Relaxed crystal structures

GdLu7Mo12O48 (P1), relaxed in r2SCAN:
{"group": "P1", "cell": {"a": 10.229, "b": 10.237, "c": 10.495, "alpha": 90.06, "beta": 89.88, "gamma": 90.06}, "sites": [["Gd", "1a", 0.1856, 0.4939, 0.7403], ["Lu", "1a", 0.8111, 0.5038, 0.7366], ["Lu", "1a", 0.686, 0.0036, 0.7385], ["Lu", "1a", 0.3124, 0.9967, 0.7367], ["Lu", "1a", 0.4946, 0.3135, 0.2634], ["Lu", "1a", 0.506, 0.6863, 0.2629], ["Lu", "1a", 0.994, 0.1852, 0.2633], ["Lu", "1a", 0.0055, 0.8148, 0.2621], ["Mo", "1a", 0.2036, 0.4898, 0.3515], ["Mo", "1a", 0.7948, 0.5117, 0.3567], ["Mo", "1a", 0.7044, 0.0117, 0.3571], ["Mo", "1a", 0.2954, 0.9881, 0.3583], ["Mo", "1a", 0.0013, 0.2033, 0.643], ["Mo", "1a", 0.9943, 0.7954, 0.6418], ["Mo", "1a", 0.5062, 0.293, 0.6426], ["Mo", "1a", 0.4988, 0.7061, 0.6423], ["Mo", "1a", 0.2427, 0.2383, 0.0039], ["Mo", "1a", 0.7573, 0.7565, 0], ["Mo", "1a", 0.7433, 0.257, 0.0003], ["Mo", "1a", 0.2567, 0.7477, 0.0022], ["O", "1a", 0.1895, 0.4902, 0.5176], ["O", "1a", 0.8062, 0.5151, 0.5231], ["O", "1a", 0.6923, 0.0129, 0.5237], ["O", "1a", 0.3095, 0.9891, 0.5247], ["O", "1a", 0.479, 0.3061, 0.4779], ["O", "1a", 0.5232, 0.6942, 0.4771], ["O", "1a", 0.9786, 0.1907, 0.4778], ["O", "1a", 0.0175, 0.8046, 0.4764], ["O", "1a", 0.1262, 0.0041, 0.3144], ["O", "1a", 0.8728, 0.9952, 0.3083], ["O", "1a", 0.6262, 0.4954, 0.3093], ["O", "1a", 0.3733, 0.5046, 0.3069], ["O", "1a", 0.4944, 0.1251, 0.6919], ["O", "1a", 0.5079, 0.874, 0.6921], ["O", "1a", 0.9873, 0.3716, 0.6903], ["O", "1a", 0.0009, 0.6275, 0.6917], ["O", "1a", 0.1605, 0.1539, 0.6835], ["O", "1a", 0.8371, 0.8501, 0.6819], ["O", "1a", 0.665, 0.3453, 0.6797], ["O", "1a", 0.3408, 0.6537, 0.6815], ["O", "1a", 0.1493, 0.3362, 0.2987], ["O", "1a", 0.8498, 0.6639, 0.3014], ["O", "1a", 0.6511, 0.1649, 0.3036], ["O", "1a", 0.3488, 0.8341, 0.3062], ["O", "1a", 0.3862, 0.3836, 0.723], ["O", "1a", 0.6202, 0.614, 0.7194], ["O", "1a", 0.8795, 0.1122, 0.7206], ["O", "1a", 0.1193, 0.8852, 0.7166], ["O", "1a", 0.385, 0.118, 0.2923], ["O", "1a", 0.6144, 0.8816, 0.2924], ["O", "1a", 0.8843, 0.3799, 0.2945], ["O", "1a", 0.1158, 0.6206, 0.2856], ["O", "1a", 0.1246, 0.16, 0.099], ["O", "1a", 0.8805, 0.829, 0.0933], ["O", "1a", 0.6219, 0.3295, 0.0957], ["O", "1a", 0.3792, 0.6744, 0.0951], ["O", "1a", 0.3192, 0.1232, 0.9036], ["O", "1a", 0.6813, 0.8764, 0.9054], ["O", "1a", 0.817, 0.3773, 0.9042], ["O", "1a", 0.1762, 0.6269, 0.9121], ["O", "1a", 0.3578, 0.3159, 0.1034], ["O", "1a", 0.6435, 0.681, 0.1027], ["O", "1a", 0.8594, 0.1828, 0.101], ["O", "1a", 0.146, 0.8281, 0.1043], ["O", "1a", 0.1641, 0.354, 0.907], ["O", "1a", 0.8284, 0.6408, 0.8973], ["O", "1a", 0.6704, 0.1412, 0.8985], ["O", "1a", 0.329, 0.8589, 0.8952]]}
